Relaxed structures: P42/nmc HfO2(001) on Cmcm Sr3Sn2O7(100)

5 cells of HfO2(001) on 2 of Sr3Sn2O7(100), with [2-10] along [01-1]; the film is strained by +2.8% and +1.3% in the plane and −0.7% along its normal. The learned potential PET-MAD placed the film on the substrate, for up to three pairs of terminations. DFT then relaxed up to 6 Å on each side of the interface, with the rest of the substrate held and the rest of the film rigid, and the same atoms of each slab alone.

The interface (35 Hf, 126 O, 16 Sn and 24 Sr atoms), relaxed in r2SCAN+rVV10:
201
Lattice="5.7091 5.7909 0 -5.7091 5.7909 0 0 0 51.2" pbc="T T F"
O 1.438 1.78 6.716
O -1.439 4.007 6.717
O 1.438 7.571 6.716
O -1.439 9.798 6.717
Sr -1.438 1.554 6.937
Sr 1.43 4.234 6.938
Sr -1.438 7.345 6.937
Sr 1.43 10.025 6.938
O -2.864 5.782 8.474
O -0.008 5.796 8.461
O 2.845 5.782 8.474
O 5.701 5.796 8.461
Sn -1.427 4.35 8.716
Sn 4.282 4.35 8.716
Sn -4.283 7.228 8.715
Sn 1.426 7.228 8.715
O 0.005 2.9 9.025
O -2.849 8.678 9.033
O 0.005 8.69 9.025
O 2.86 8.678 9.033
Sr -1.428 1.466 10.745
Sr 1.431 4.325 10.744
O -1.427 4.738 10.734
O 4.282 4.738 10.734
O -4.288 6.843 10.735
O 1.421 6.843 10.735
Sr -1.428 7.257 10.745
Sr 1.431 10.116 10.744
O -2.854 2.896 12.455
O 0 2.896 12.455
O 2.854 2.895 12.455
O 0 8.686 12.455
Sn -1.427 4.349 12.751
Sn 4.282 4.349 12.751
Sn -4.282 7.233 12.751
Sn 1.427 7.233 12.751
O 0 0 12.993
O -2.854 5.791 12.993
O 0 5.791 12.993
O 2.854 5.791 12.993
Sr -1.427 1.51 14.566
Sr 1.427 4.281 14.566
Sr -1.427 7.301 14.566
Sr 1.427 10.072 14.566
O 1.427 1.758 14.777
O -1.427 4.033 14.777
O 1.427 7.549 14.777
O -1.427 9.824 14.777
O -4.282 4.654 16.949
O 1.427 4.654 16.949
O -1.427 6.928 16.949
O 4.282 6.928 16.949
Sr -1.427 4.405 17.16
Sr 4.282 4.405 17.16
Sr -4.282 7.177 17.16
Sr 1.427 7.177 17.16
O -2.854 2.896 18.733
O 0 2.896 18.733
O 2.854 2.895 18.733
O 0 8.686 18.733
Sn -1.427 1.453 18.976
Sn 1.427 4.338 18.976
Sn -1.427 7.244 18.976
Sn 1.427 10.128 18.976
O 0 0 19.271
O -2.854 5.791 19.271
O 0 5.791 19.271
O 2.854 5.791 19.271
O -1.492 1.778 21.032
O 1.288 3.917 20.958
Sr -1.399 4.309 20.962
Sr -4.26 7.185 21.016
Sr 1.476 7.273 20.984
O -1.417 7.648 20.967
O 1.409 9.818 21.031
Sr -1.316 10.162 21.003
O -2.664 5.577 22.72
O 3.001 5.61 22.698
O 0.14 5.949 22.679
Sn 1.37 4.32 22.915
Sn -1.442 7.258 22.938
O 0.181 0.224 22.954
O 2.626 2.689 23.051
Sn -4.25 4.386 23.125
Sn 4.192 7.204 23.102
O -0.132 8.942 23.202
O -0.295 3.023 23.264
O 2.622 8.491 23.438
Sr 3.97 4.114 24.833
Sr 1.274 1.705 24.913
O 1.39 4.471 24.881
Sr -1.315 4.604 24.904
O -1.351 7.126 24.894
Sr 1.17 7.058 24.924
O -3.959 5.002 25.285
O 4.042 6.573 25.271
O -1.009 2.797 26.871
O 1.061 8.785 26.958
O 3.45 4.498 27.129
O 0.046 5.775 27.102
O -3.409 7.123 27.065
Hf -4.008 5.069 27.302
Hf 4.059 6.535 27.307
O 0.036 0.038 28.045
Hf -0.545 4.17 28.192
Hf 0.621 7.367 28.238
Hf -2.816 8.678 28.187
O -2.424 4.81 28.67
O 2.543 6.895 28.709
O 1.198 3.582 29.02
O -1.159 7.905 29.078
O -1.055 2.428 29.617
O -3.518 7.05 29.711
O 1.123 8.955 29.689
O 3.475 4.317 29.806
O 0.004 5.694 29.785
Hf -1.935 6.171 30.532
Hf 0.463 1.555 30.632
Hf 2.852 8.375 30.575
Hf 1.709 4.871 30.698
Hf -0.594 9.434 30.719
O -0.044 11.319 31.433
O -2.293 4.356 31.499
O 2.338 6.675 31.548
O 1.196 3.13 31.674
O -1.125 7.716 31.688
O -1.086 1.995 32.223
O -3.351 6.58 32.24
O 3.528 4.282 32.295
O 0.254 5.381 32.308
O 1.17 8.956 32.252
Hf -0.349 3.662 33.23
Hf -3.775 4.82 33.23
Hf 4.218 5.978 33.23
Hf 0.793 7.136 33.23
Hf -2.633 8.294 33.23
O 1.364 3.084 34.252
O -2.061 4.242 34.252
O 2.506 6.559 34.252
O -0.919 7.717 34.252
O 0.222 11.191 34.252
O -0.919 1.926 34.774
O 3.648 4.242 34.774
O 0.223 5.4 34.774
O -3.202 6.558 34.774
O 1.365 8.874 34.774
Hf 0.793 1.344 35.797
Hf 1.935 4.818 35.797
Hf -1.491 5.977 35.797
Hf 3.076 8.293 35.797
Hf -0.349 9.451 35.797
O 1.366 3.081 36.808
O -2.06 4.24 36.808
O 2.507 6.556 36.808
O -0.918 7.714 36.808
O 0.224 11.189 36.808
O -0.919 1.924 37.337
O 3.648 4.24 37.337
O 0.223 5.399 37.337
O -3.203 6.557 37.337
O 1.365 8.873 37.337
Hf -0.349 3.662 38.347
Hf -3.775 4.82 38.347
Hf 4.218 5.978 38.347
Hf 0.793 7.136 38.347
Hf -2.633 8.294 38.347
O 1.368 3.096 39.342
O -2.057 4.254 39.342
O 2.51 6.57 39.342
O -0.916 7.728 39.342
O 0.226 11.203 39.342
O -0.916 1.929 39.971
O 3.651 4.246 39.971
O 0.226 5.404 39.971
O -3.199 6.562 39.971
O 1.368 8.878 39.971
Hf 0.785 1.325 40.951
Hf 1.927 4.8 40.951
Hf -1.498 5.958 40.951
Hf 3.069 8.274 40.951
Hf -0.357 9.433 40.951
O 1.382 3.058 41.885
O -2.044 4.216 41.885
O 2.523 6.533 41.885
O -0.902 7.691 41.885
O 0.24 11.165 41.885
O -0.893 1.895 42.663
O 3.674 4.211 42.663
O 0.248 5.369 42.663
O -3.177 6.527 42.663
O 1.39 8.844 42.663
Hf -0.327 3.633 43.549
Hf -3.753 4.791 43.549
Hf 4.24 5.949 43.549
Hf 0.814 7.107 43.549
Hf -2.611 8.265 43.549
O 1.387 3.053 44.47
O -2.039 4.211 44.47
O 2.528 6.527 44.47
O -0.897 7.685 44.47
O 0.245 11.16 44.47

The strained slab of P42/nmc HfO2(001) alone (35 Hf and 70 O atoms), relaxed in r2SCAN+rVV10:
105
Lattice="5.7091 5.7909 0 -5.7091 5.7909 0 0 0 30.72" pbc="T T F"
O -0.699 2.862 6.664
O 3.868 5.179 6.664
O 0.443 6.337 6.665
O -2.982 7.495 6.665
O 1.584 9.811 6.664
Hf 3.32 3.496 7.525
Hf -0.105 4.654 7.525
Hf -3.531 5.812 7.524
Hf 4.462 6.971 7.524
Hf 1.037 8.129 7.524
O 1.516 3.799 8.384
O -1.909 4.958 8.384
O -5.335 6.116 8.383
O 2.658 7.274 8.384
O -0.767 8.432 8.384
O -0.877 2.267 9.358
O 3.69 4.583 9.358
O 0.264 5.741 9.358
O -3.161 6.899 9.358
O 1.406 9.216 9.358
Hf 0.723 1.364 10.273
Hf 1.865 4.838 10.274
Hf -1.56 5.997 10.274
Hf 3.007 8.313 10.274
Hf -0.418 9.471 10.274
O 1.321 3.12 11.21
O -2.104 4.278 11.21
O 2.463 6.595 11.21
O -0.962 7.753 11.21
O 0.179 11.228 11.21
O -0.951 1.934 11.857
O 3.617 4.25 11.857
O 0.191 5.408 11.857
O -3.233 6.566 11.857
O 1.333 8.883 11.857
Hf -0.349 3.663 12.83
Hf -3.774 4.821 12.83
Hf 4.219 5.979 12.83
Hf 0.793 7.138 12.83
Hf -2.632 8.296 12.83
O 1.365 3.086 13.853
O -2.061 4.244 13.853
O 2.506 6.56 13.853
O -0.919 7.718 13.853
O 0.223 11.193 13.853
O -0.918 1.927 14.374
O 3.649 4.243 14.374
O 0.224 5.402 14.374
O -3.202 6.56 14.374
O 1.365 8.876 14.374
Hf 0.793 1.345 15.398
Hf 1.935 4.82 15.398
Hf -1.49 5.978 15.398
Hf 3.077 8.294 15.398
Hf -0.348 9.453 15.398
O 1.366 3.083 16.409
O -2.059 4.241 16.409
O 2.508 6.558 16.409
O -0.917 7.716 16.409
O 0.224 11.19 16.409
O -0.918 1.926 16.938
O 3.649 4.242 16.938
O 0.223 5.4 16.938
O -3.202 6.558 16.938
O 1.365 8.875 16.938
Hf -0.349 3.663 17.948
Hf -3.774 4.821 17.948
Hf 4.219 5.979 17.948
Hf 0.793 7.138 17.948
Hf -2.632 8.296 17.948
O 1.369 3.097 18.943
O -2.057 4.255 18.943
O 2.51 6.572 18.943
O -0.915 7.73 18.943
O 0.227 11.205 18.943
O -0.915 1.931 19.572
O 3.652 4.247 19.572
O 0.226 5.405 19.572
O -3.199 6.564 19.572
O 1.368 8.88 19.572
Hf 0.786 1.327 20.552
Hf 1.927 4.801 20.552
Hf -1.498 5.96 20.552
Hf 3.069 8.276 20.552
Hf -0.356 9.434 20.552
O 1.382 3.06 21.486
O -2.043 4.218 21.486
O 2.524 6.534 21.486
O -0.902 7.693 21.486
O 0.24 11.167 21.486
O -0.893 1.896 22.264
O 3.674 4.213 22.264
O 0.249 5.371 22.264
O -3.177 6.529 22.264
O 1.391 8.845 22.264
Hf -0.327 3.634 23.15
Hf -3.752 4.792 23.15
Hf 4.24 5.951 23.15
Hf 0.815 7.109 23.15
Hf -2.61 8.267 23.15
O 1.387 3.054 24.071
O -2.038 4.212 24.071
O 2.529 6.529 24.071
O -0.897 7.687 24.071
O 0.245 11.161 24.071
